Relaxed structures from a DFT study of an O vacancy near the interface of SiO2 on Si(001) (model 2)

They can include metastable forms and reference structures, such as a clean host or a free molecule. Learned potentials proposed many of the starting structures, and made any amorphous part.

A reaction's end (H8O84Si167), relaxed in r2SCAN:
259
Lattice="12.1738 0 0 0 12.1738 0 0.0833 -0.0539 29.9199" pbc="T T T"
H 12.108 8.189 0.052
Si 9.055 6.961 0.214
Si 7.014 10.758 0.54
Si 4.088 5.258 0.675
O 7.839 7.947 0.666
Si 0.927 0.419 0.811
O 8.589 5.588 0.935
H 3.515 1.242 1.126
Si 10.045 3.02 1.09
O 3.846 6.81 1.061
Si 11.152 7.767 1.091
O 2.035 11.433 1.141
Si 4.901 1.77 1.224
Si 0.008 4.107 1.22
Si 10.9 11.655 1.253
Si 7.304 8.856 1.943
O 2.975 9.113 1.886
Si 6.137 0.065 2.214
Si 8.722 4.602 2.237
Si 1.123 2.346 2.294
Si 4.725 3.77 2.375
Si 3.527 7.663 2.417
Si 9.911 1.16 2.479
Si 12.043 6.08 2.463
Si 10.983 9.669 2.463
Si 2.502 10.578 2.455
Si 6.727 4.287 3.538
Si 5.575 8.014 3.507
Si 7.92 0.675 3.636
Si 9.021 9.204 3.62
Si 4.343 11.51 3.616
Si 2.944 3.016 3.681
Si 1.783 6.69 3.706
Si 10.263 5.472 3.823
Si 0.624 10.238 3.827
Si 11.637 1.825 3.872
Si 6.119 6.142 4.899
Si 3.667 1.177 4.977
Si 7.3 2.491 4.991
Si 9.629 7.366 5.045
Si 4.928 9.728 5.017
Si 8.482 11.009 5.019
Si 2.381 4.852 5.051
Si 0.038 12.121 5.13
Si 10.964 3.669 5.157
Si 1.21 8.446 5.169
Si 4.28 5.494 6.309
Si 1.885 0.577 6.42
Si 5.478 1.844 6.35
Si 9.104 3.049 6.426
Si 7.847 6.722 6.407
Si 11.489 7.906 6.435
Si 3.091 9.111 6.404
Si 6.693 10.376 6.405
Si 10.325 11.557 6.406
Si 0.607 4.285 6.486
Si 6.086 0.028 7.741
Si 4.873 3.674 7.715
Si 3.669 7.289 7.743
Si 9.729 1.21 7.766
Si 1.241 2.413 7.771
Si 8.494 4.89 7.763
Si 12.133 6.107 7.816
Si 7.273 8.552 7.771
Si 10.929 9.748 7.786
Si 2.474 10.936 7.78
Si 7.91 0.601 9.114
Si 11.577 1.794 9.121
Si 3.058 3.053 9.115
Si 6.681 4.266 9.121
Si 1.823 6.734 9.118
Si 5.454 7.937 9.127
Si 9.101 9.145 9.133
Si 0.612 10.352 9.121
Si 4.283 11.592 9.127
Si 10.311 5.481 9.154
Si 2.435 4.893 10.449
Si 3.652 1.223 10.502
Si 7.272 2.406 10.466
Si 10.938 3.618 10.462
Si 6.094 6.12 10.464
Si 9.722 7.339 10.491
Si 1.22 8.553 10.509
Si 4.868 9.775 10.492
Si 8.524 10.973 10.506
Si 12.187 12.153 10.521
Si 9.107 2.975 11.802
Si 0.598 4.271 11.783
Si 4.27 5.504 11.8
Si 7.902 6.751 11.842
Si 1.845 0.588 11.893
Si 5.467 1.815 11.875
Si 11.54 7.961 11.859
Si 3.042 9.209 11.865
Si 6.691 10.385 11.85
Si 10.361 11.534 11.894
Si 8.484 4.839 13.068
Si 12.123 6.088 13.126
Si 3.701 7.356 13.125
Si 9.71 1.178 13.228
Si 1.235 2.474 13.152
Si 4.881 3.691 13.177
Si 7.365 8.616 13.225
Si 10.983 9.742 13.338
Si 6.014 12.143 13.264
Si 2.421 10.956 13.36
Si 10.255 5.423 14.434
Si 1.817 6.764 14.354
Si 11.585 1.87 14.488
Si 3.064 3.084 14.512
Si 6.734 4.281 14.513
Si 5.529 7.973 14.504
Si 7.854 0.528 14.584
Si 9.151 9.164 14.724
Si 0.599 10.363 14.793
Si 4.251 11.524 14.763
Si 2.486 5.02 15.709
Si 7.369 2.447 15.831
Si 10.957 3.679 15.85
Si 6.372 6.214 15.804
Si 9.436 7.088 15.868
Si 12.149 0.191 16.012
Si 3.643 1.32 15.963
Si 1.165 8.336 15.977
Si 4.864 9.578 16.108
Si 8.489 10.998 16.14
O 7.893 6.645 16.439
Si 0.484 4.822 17.008
Si 4.23 6.057 16.995
Si 11.61 7.036 17.086
Si 10.093 0.293 17.212
Si 5.545 1.991 17.201
Si 9.303 2.583 17.18
Si 1.73 1.124 17.324
Si 3.221 8.233 17.287
Si 6.763 9.965 17.526
O 5.252 3.317 18.095
O 6.029 0.849 18.252
H 2.085 0.122 18.358
Si 1.369 3.245 18.492
O 11.526 7.66 18.606
O 8.926 3.188 18.667
Si 4.263 4.457 18.675
O 10.355 10.032 18.824
O 3.005 8.535 18.897
O 2.827 3.776 19.02
Si 5.992 11.595 18.998
O 8.976 7.872 19.305
Si 7.405 8.404 19.307
Si 10.573 11.577 19.298
H 9.68 5.682 19.417
Si 10.46 8.547 19.418
O 10.498 5.178 19.513
O 6.391 7.125 19.487
O 4.489 11.364 19.576
O 0.479 2.984 19.817
O 12.097 11.781 19.845
O 4.923 4.976 20.059
H 10.987 5.66 20.195
Si 8.886 3.061 20.281
O 6.974 11.617 20.285
Si 2.997 8.335 20.505
O 9.584 11.895 20.544
O 7.921 1.814 20.645
Si 5.467 6.385 20.62
H 7.263 9.191 20.55
O 2.357 0.042 20.829
O 10.305 2.64 20.923
O 11.081 8.687 20.9
Si 8.134 0.265 21.04
O 8.244 4.362 21.021
O 4.181 7.317 20.964
O 1.525 7.859 20.993
Si 3.674 11.279 20.966
Si 11.88 2.729 21.198
O 3.256 9.747 21.227
Si 0.78 12.132 21.182
Si 0.082 7.928 21.719
O 0.249 1.341 21.816
O 11.714 6.399 21.805
O 6.376 5.993 21.91
O 4.594 11.733 22.208
O 12.158 3.87 22.29
Si 7.332 4.74 22.316
O 0.635 10.97 22.272
H 8.032 0.06 22.486
O 6.506 3.417 22.762
Si 11.971 5.303 22.967
O 0.12 8.635 23.18
O 8.23 5.178 23.598
Si 12.212 10.217 23.552
O 1.14 5.768 23.709
Si 4.598 -0.003 23.759
O 4.942 1.566 23.792
O 10.696 10.744 23.778
O 10.785 5.365 24.041
Si 6.089 2.636 24.116
O 3.134 11.884 24.386
Si 9.415 4.785 24.633
O 5.704 11.387 24.623
O 9.583 3.174 24.738
O 7.343 1.863 24.81
O 8.2 10.632 24.779
O 0.946 10.505 24.867
O 3.226 5.206 25.012
O 5.597 6.342 24.964
O 6.315 8.87 24.953
Si 9.719 11.093 25.021
O 5.482 3.729 25.13
O 9.663 0.535 25.226
Si 1.643 5.397 25.187
Si 8.841 1.918 25.435
Si 6.719 10.383 25.352
Si 4.73 5.089 25.515
Si 2.376 10.975 25.479
O 0.954 3.977 25.607
Si 6.034 7.595 25.886
O 3.291 9.701 25.876
O 9.18 5.446 26.092
O 1.273 6.621 26.186
O 10.308 10.181 26.217
O 2.902 2.467 26.542
O 7.363 7.244 26.735
O 0.439 1.556 26.815
Si 1.364 2.91 26.765
O 4.839 7.908 26.929
O 2.148 11.766 26.867
O 8.76 2.235 27.016
O 6.658 10.536 26.982
O 4.707 5.169 27.131
H 3.609 2.633 27.175
Si 8.258 6.022 27.291
Si 3.714 8.998 27.283
O 12.005 8.499 27.488
Si 1.079 7.429 27.581
Si 11.121 9.875 27.567
Si 0.899 0.231 27.665
O 7.285 4.812 27.777
O 12.008 11.204 27.849
O 2.41 8.296 27.929
O 5.407 2.921 28.088
O 1.135 3.69 28.146
Si 5.748 4.513 28.165
O 5.487 0.298 28.264
O 4.399 10.059 28.312
Si 5.816 10.87 28.356
O 9.276 0.159 28.49
Si 8.863 1.727 28.531
O 9.139 6.595 28.528
O 0.903 6.276 28.722
O 9.995 9.793 28.755
Si 5.847 1.676 29.044
O 1.272 0.745 29.159
O 7.442 1.822 29.29
Si 1.296 4.789 29.298
O 9.859 2.659 29.399
O 5.475 5.133 29.622
Si 9.383 11.1 29.579
O 2.866 4.729 29.756

A reaction's end (H8O84Si167), relaxed in r2SCAN:
259
Lattice="12.1738 0 0 0 12.1738 0 0.0833 -0.0539 29.9199" pbc="T T T"
H 12.11 8.171 0.051
Si 9.059 6.939 0.205
Si 7.018 10.736 0.532
Si 4.105 5.238 0.658
O 7.841 7.921 0.659
Si 0.929 0.395 0.802
O 8.596 5.563 0.923
H 3.521 1.223 1.108
Si 10.058 2.998 1.086
O 3.86 6.788 1.051
Si 11.155 7.744 1.088
O 2.038 11.409 1.134
Si 4.906 1.751 1.21
Si 0.021 4.087 1.208
Si 10.902 11.63 1.247
Si 7.306 8.831 1.935
O 2.981 9.087 1.879
Si 6.139 0.042 2.205
Si 8.728 4.578 2.227
Si 1.128 2.322 2.286
Si 4.732 3.748 2.363
Si 3.535 7.637 2.409
Si 2.506 10.551 2.446
Si 9.915 1.136 2.473
Si 12.049 6.055 2.457
Si 10.985 9.644 2.459
Si 6.733 4.259 3.531
Si 5.581 7.985 3.504
Si 7.923 0.647 3.629
Si 9.024 9.174 3.615
Si 4.346 11.483 3.609
Si 2.951 2.991 3.672
Si 1.79 6.661 3.698
Si 10.268 5.444 3.816
Si 0.631 10.207 3.821
Si 11.642 1.798 3.865
Si 6.123 6.111 4.897
Si 3.672 1.149 4.971
Si 7.302 2.462 4.987
Si 2.386 4.822 5.047
Si 9.632 7.335 5.04
Si 4.931 9.699 5.013
Si 8.483 10.979 5.013
Si 0.043 12.091 5.119
Si 10.966 3.64 5.152
Si 1.215 8.414 5.163
Si 5.481 1.811 6.348
Si 4.285 5.459 6.309
Si 1.887 0.547 6.411
Si 9.106 3.018 6.422
Si 7.851 6.689 6.405
Si 11.495 7.869 6.429
Si 3.096 9.074 6.401
Si 6.696 10.342 6.403
Si 10.331 11.522 6.394
Si 0.612 4.253 6.482
Si 6.088 -0.007 7.739
Si 4.876 3.637 7.72
Si 3.673 7.251 7.747
Si 9.738 1.174 7.753
Si 1.246 2.38 7.769
Si 8.495 4.856 7.765
Si 12.136 6.07 7.816
Si 7.274 8.516 7.772
Si 10.93 9.711 7.776
Si 2.471 10.901 7.767
Si 7.925 0.56 9.102
Si 11.58 1.758 9.115
Si 3.061 3.013 9.121
Si 6.684 4.228 9.128
Si 1.826 6.692 9.124
Si 5.458 7.897 9.136
Si 9.106 9.106 9.129
Si 0.612 10.312 9.111
Si 4.277 11.552 9.115
Si 10.315 5.44 9.155
Si 3.656 1.174 10.5
Si 7.301 2.362 10.457
Si 10.942 3.576 10.466
Si 2.435 4.849 10.463
Si 6.091 6.077 10.483
Si 9.721 7.297 10.489
Si 1.214 8.515 10.505
Si 4.851 9.74 10.487
Si 8.529 10.934 10.499
Si 12.19 12.113 10.508
Si 5.499 1.753 11.844
Si 9.121 2.934 11.822
Si 0.596 4.219 11.797
Si 4.263 5.46 11.826
Si 6.679 10.356 11.826
Si 1.844 0.531 11.889
Si 7.909 6.705 11.853
Si 11.537 7.917 11.856
Si 3.027 9.166 11.87
Si 10.369 11.497 11.887
Si 4.928 3.613 13.143
Si 8.508 4.799 13.098
Si 12.112 6.043 13.131
Si 9.732 1.13 13.245
Si 1.243 2.409 13.155
Si 3.655 7.316 13.152
Si 7.314 8.584 13.193
Si 10.972 9.7 13.325
Si 6.039 12.105 13.266
Si 2.407 10.907 13.373
Si 1.777 6.689 14.403
Si 11.613 1.797 14.522
Si 3.125 2.973 14.46
Si 6.739 4.242 14.517
Si 10.273 5.409 14.479
Si 5.492 7.94 14.503
Si 7.875 0.504 14.61
Si 9.086 9.176 14.659
Si 4.265 11.474 14.747
Si 0.577 10.283 14.81
Si 2.623 4.914 15.625
Si 6.315 6.174 15.799
Si 9.325 7.118 15.786
Si 7.427 2.44 15.853
Si 11.014 3.641 15.855
Si 3.681 1.248 15.971
Si 1.101 8.246 16.037
Si 12.141 0.097 16.07
Si 4.838 9.547 16.113
Si 8.473 10.967 16.172
O 7.825 6.645 16.405
Si 0.824 4.294 16.942
Si 4.215 5.985 17.033
Si 5.59 1.988 17.191
Si 9.374 2.6 17.216
Si 11.183 7.618 17.183
Si 10.09 0.226 17.318
Si 3.197 8.179 17.287
Si 1.85 0.732 17.387
Si 6.716 9.961 17.553
H 0.666 5.464 17.836
O 10.906 9.022 17.994
O 5.361 3.337 18.076
H 2.249 11.687 18.139
O 6.044 0.85 18.245
Si 1.554 2.801 18.526
H 10.832 5.753 18.479
O 11.208 6.635 18.523
O 9.154 3.446 18.644
Si 4.275 4.355 18.717
O 3.038 8.515 18.889
Si 6.037 11.627 19.042
O 2.951 3.472 19.073
Si 7.255 8.391 19.33
O 8.83 7.922 19.36
Si 10.157 8.86 19.437
O 6.305 7.06 19.466
O 4.538 11.396 19.629
Si 10.385 11.746 19.556
O 0.469 2.874 19.741
O 9.598 10.341 19.711
O 11.981 11.701 19.919
O 4.859 4.935 20.111
Si 8.902 3.304 20.248
O 7.076 11.789 20.284
O 7.818 2.131 20.491
Si 2.988 8.324 20.497
Si 5.414 6.357 20.645
O 11.2 8.593 20.617
H 6.981 9.179 20.556
O 9.639 0.399 20.734
O 2.301 0.058 20.759
O 10.327 3.019 20.956
O 8.261 4.597 20.99
O 4.162 7.322 20.996
O 1.541 7.782 20.952
Si 3.625 11.295 20.955
Si 8.061 0.634 21.055
Si 0.735 -0.035 21.188
Si 11.907 2.783 21.174
O 3.194 9.762 21.187
Si 0.06 7.864 21.595
O 0.151 1.347 21.784
O 11.678 6.364 21.774
O 6.308 6.011 21.956
O 0.206 3.881 22.244
O 4.514 11.74 22.219
Si 7.35 4.819 22.328
O 0.689 11.029 22.33
H 7.834 0.521 22.497
O 6.611 3.431 22.761
Si 12.02 5.294 22.921
O 12.225 8.642 23.03
Si 12.216 10.185 23.523
O 8.247 5.249 23.611
O 4.96 1.581 23.744
O 1.141 5.821 23.71
Si 4.576 0.017 23.763
O 10.71 10.737 23.773
O 10.825 5.258 23.99
Si 6.111 2.645 24.093
O 3.122 11.907 24.419
Si 9.436 4.78 24.614
O 5.696 11.396 24.602
O 9.535 3.163 24.715
O 8.196 10.641 24.744
O 7.316 1.844 24.84
O 0.969 10.396 24.846
O 6.315 8.879 24.939
O 3.23 5.225 25.001
O 5.605 6.353 24.954
Si 9.719 11.086 25.006
O 5.478 3.743 25.082
O 9.659 0.527 25.221
Si 1.644 5.41 25.175
Si 6.717 10.394 25.327
Si 8.827 1.905 25.436
Si 4.735 5.101 25.494
Si 2.372 10.94 25.469
O 0.976 3.977 25.586
Si 6.055 7.601 25.874
O 3.327 9.694 25.866
O 9.234 5.445 26.081
O 1.272 6.618 26.193
O 10.292 10.162 26.203
O 2.909 2.438 26.545
Si 1.377 2.908 26.748
O 7.4 7.244 26.697
O 0.448 1.555 26.802
O 4.875 7.907 26.937
O 2.112 11.718 26.86
O 8.774 2.225 27.017
O 6.666 10.543 26.959
O 4.716 5.158 27.112
H 3.625 2.66 27.151
Si 8.286 6.019 27.262
Si 3.738 8.992 27.276
O 12.018 8.505 27.492
Si 1.091 7.431 27.584
Si 11.112 9.868 27.555
Si 0.885 0.222 27.653
O 7.298 4.815 27.738
O 11.969 11.218 27.835
O 2.429 8.294 27.918
O 5.428 2.916 28.068
O 1.143 3.697 28.124
Si 5.766 4.509 28.14
O 5.508 0.294 28.254
O 4.413 10.059 28.305
Si 5.832 10.867 28.341
O 9.264 0.142 28.491
Si 8.871 1.713 28.53
O 9.148 6.582 28.518
O 0.922 6.28 28.73
O 9.987 9.774 28.745
Si 5.86 1.675 29.033
O 1.267 0.725 29.15
O 7.453 1.827 29.292
Si 1.31 4.783 29.287
O 9.88 2.634 29.395
O 5.491 5.12 29.603
Si 9.381 11.08 29.575
O 2.88 4.71 29.743

A reaction's end (H8O84Si167), relaxed in r2SCAN:
259
Lattice="12.1738 0 0 0 12.1738 0 0.0833 -0.0539 29.9199" pbc="T T T"
H 12.115 8.201 0.061
Si 9.061 6.961 0.199
Si 7.016 10.76 0.543
Si 4.097 5.258 0.668
O 7.844 7.945 0.655
Si 0.924 0.42 0.816
O 8.599 5.586 0.919
H 3.512 1.243 1.122
Si 10.052 3.023 1.099
O 3.844 6.808 1.056
Si 11.154 7.769 1.09
O 2.032 11.432 1.14
Si 4.897 1.772 1.224
Si 0.015 4.108 1.23
Si 10.897 11.657 1.256
Si 7.306 8.85 1.936
O 2.973 9.11 1.884
Si 6.135 0.065 2.215
Si 8.723 4.607 2.23
Si 1.124 2.343 2.302
Si 4.725 3.771 2.373
Si 3.526 7.66 2.414
Si 9.91 1.161 2.485
Si 12.043 6.082 2.466
Si 10.979 9.668 2.463
Si 2.5 10.575 2.454
Si 6.728 4.285 3.534
Si 5.575 8.008 3.503
Si 7.918 0.672 3.637
Si 9.019 9.198 3.619
Si 4.34 11.506 3.615
Si 2.946 3.015 3.684
Si 1.784 6.687 3.707
Si 10.26 5.471 3.822
Si 0.622 10.233 3.827
Si 11.636 1.821 3.879
Si 6.116 6.136 4.898
Si 3.666 1.172 4.978
Si 7.297 2.488 4.991
Si 9.625 7.361 5.046
Si 4.926 9.722 5.013
Si 8.479 11.002 5.018
Si 2.378 4.848 5.053
Si 0.037 12.115 5.133
Si 10.959 3.666 5.159
Si 1.207 8.442 5.169
Si 4.277 5.486 6.31
Si 1.884 0.57 6.421
Si 5.477 1.837 6.351
Si 9.1 3.042 6.428
Si 7.843 6.713 6.406
Si 11.488 7.897 6.435
Si 3.09 9.103 6.402
Si 6.691 10.367 6.404
Si 10.322 11.548 6.406
Si 0.604 4.278 6.489
Si 6.084 0.017 7.74
Si 4.868 3.664 7.718
Si 3.666 7.281 7.744
Si 9.726 1.201 7.766
Si 1.238 2.404 7.774
Si 8.487 4.88 7.766
Si 12.13 6.098 7.819
Si 7.267 8.54 7.77
Si 10.925 9.738 7.785
Si 2.474 10.927 7.779
Si 7.907 0.587 9.114
Si 11.574 1.781 9.123
Si 3.055 3.039 9.12
Si 6.673 4.256 9.125
Si 1.822 6.723 9.122
Si 5.449 7.926 9.13
Si 9.095 9.13 9.128
Si 0.611 10.339 9.118
Si 4.284 11.578 9.127
Si 10.307 5.467 9.155
Si 3.651 1.204 10.503
Si 7.266 2.392 10.465
Si 10.935 3.605 10.464
Si 2.432 4.881 10.454
Si 6.081 6.109 10.471
Si 9.713 7.324 10.488
Si 1.217 8.543 10.511
Si 4.865 9.763 10.498
Si 8.518 10.954 10.501
Si 12.185 12.136 10.519
Si 9.101 2.958 11.8
Si 0.596 4.255 11.787
Si 4.26 5.492 11.817
Si 7.893 6.739 11.842
Si 1.844 0.563 11.892
Si 5.464 1.799 11.878
Si 11.531 7.941 11.852
Si 3.037 9.197 11.871
Si 6.69 10.371 11.857
Si 10.357 11.504 11.884
Si 1.244 2.45 13.144
Si 8.474 4.824 13.062
Si 12.115 6.075 13.126
Si 3.681 7.347 13.142
Si 9.704 1.147 13.209
Si 4.88 3.671 13.185
Si 7.354 8.598 13.232
Si 10.972 9.712 13.335
Si 6.014 12.131 13.271
Si 2.414 10.936 13.373
Si 10.246 5.403 14.426
Si 1.791 6.76 14.376
Si 11.589 1.819 14.45
Si 3.063 3.063 14.521
Si 6.734 4.264 14.518
Si 5.515 7.961 14.512
Si 7.864 0.508 14.588
Si 9.143 9.135 14.732
Si 0.583 10.312 14.797
Si 4.248 11.519 14.771
Si 2.484 5.009 15.702
Si 7.403 2.435 15.835
Si 10.973 3.632 15.789
Si 6.35 6.195 15.808
Si 9.417 7.055 15.879
Si 12.134 0.141 15.981
Si 3.654 1.313 15.988
Si 1.126 8.299 16.038
Si 4.836 9.568 16.113
Si 8.477 10.969 16.147
O 7.872 6.625 16.439
Si 0.488 4.737 16.979
Si 4.212 6.042 17.007
Si 11.563 6.944 17.127
Si 10.097 0.252 17.213
Si 5.586 2.003 17.208
Si 9.356 2.58 17.172
Si 1.716 1.03 17.3
Si 3.203 8.223 17.32
Si 6.724 9.958 17.534
O 5.399 3.367 18.08
H 2.078 0.009 18.314
O 6.071 0.868 18.264
Si 1.399 3.147 18.441
O 9.132 3.312 18.649
Si 4.277 4.401 18.638
O 11.403 7.394 18.722
O 10.504 9.906 18.751
O 2.936 3.512 18.871
O 3.01 8.586 18.92
Si 5.998 11.613 19.004
Si 10.63 11.458 19.249
O 8.879 7.922 19.344
Si 7.301 8.392 19.328
Si 10.407 8.453 19.448
O 1.739 5.853 19.502
O 6.297 7.097 19.481
H 0.928 6.362 19.628
O 4.493 11.432 19.585
O 0.557 2.978 19.819
O 12.132 11.726 19.83
O 4.798 4.952 20.072
Si 8.942 3.096 20.245
H 1.882 5.417 20.349
O 6.987 11.62 20.289
O 8.077 1.768 20.509
Si 2.98 8.372 20.528
O 9.614 11.75 20.487
Si 5.382 6.355 20.622
H 7.093 9.165 20.571
O 2.354 0.045 20.854
O 10.373 2.859 20.946
O 10.99 8.664 20.938
Si 8.211 0.228 20.981
O 8.219 4.358 20.964
O 4.108 7.294 21.004
Si 3.695 11.312 20.98
O 1.471 8.067 21.051
Si 11.953 2.763 21.203
O 3.349 9.766 21.244
Si 0.775 12.112 21.18
O 0.201 1.321 21.789
O 11.789 6.404 21.791
Si 12.199 7.972 21.767
O 6.319 5.941 21.889
O 4.606 11.793 22.22
O 0.163 3.884 22.291
Si 7.322 4.719 22.276
O 0.625 10.962 22.284
H 8.13 0.11 22.438
O 6.544 3.366 22.734
Si 12.019 5.312 22.953
O 12.195 8.657 23.237
O 8.226 5.175 23.549
Si 12.185 10.247 23.578
O 1.144 5.819 23.745
Si 4.59 0.028 23.777
O 4.918 1.6 23.834
O 10.687 10.82 23.791
O 10.785 5.321 23.974
Si 6.099 2.644 24.116
O 3.123 11.893 24.39
Si 9.408 4.792 24.594
O 5.695 11.417 24.642
O 9.559 3.183 24.741
O 7.331 1.858 24.83
O 8.193 10.666 24.785
O 0.935 10.524 24.883
O 3.236 5.207 25.012
O 5.588 6.385 24.959
O 6.309 8.902 24.958
Si 9.71 11.123 25.044
O 5.526 3.781 25.097
Si 1.657 5.414 25.209
O 9.658 0.557 25.28
Si 6.714 10.412 25.36
Si 8.826 1.935 25.461
Si 4.745 5.117 25.506
Si 2.37 10.988 25.488
O 0.962 3.993 25.612
Si 6.032 7.627 25.891
O 3.281 9.711 25.888
O 9.176 5.483 26.043
O 1.302 6.63 26.221
O 10.306 10.179 26.215
O 2.904 2.484 26.562
O 7.366 7.269 26.73
O 0.441 1.571 26.818
Si 1.365 2.926 26.774
O 4.844 7.933 26.944
O 2.149 11.782 26.876
O 8.744 2.267 27.038
O 6.663 10.552 26.992
O 4.723 5.183 27.123
H 3.609 2.658 27.196
Si 8.269 6.042 27.265
Si 3.714 9.019 27.297
O 12.012 8.51 27.498
Si 1.09 7.445 27.608
Si 11.122 9.883 27.568
Si 0.896 0.245 27.669
O 7.299 4.832 27.758
O 12.002 11.219 27.843
O 2.417 8.317 27.957
O 5.427 2.935 28.083
O 1.12 3.708 28.151
Si 5.766 4.528 28.156
O 5.502 0.316 28.267
O 4.399 10.087 28.319
Si 5.821 10.887 28.365
O 9.267 0.171 28.492
Si 8.863 1.741 28.546
O 9.152 6.601 28.509
O 0.911 6.292 28.75
O 9.994 9.803 28.754
Si 5.855 1.694 29.05
O 1.265 0.754 29.165
O 7.448 1.841 29.316
Si 1.301 4.797 29.309
O 9.873 2.661 29.407
O 5.486 5.141 29.616
Si 9.38 11.109 29.579
O 2.877 4.723 29.747
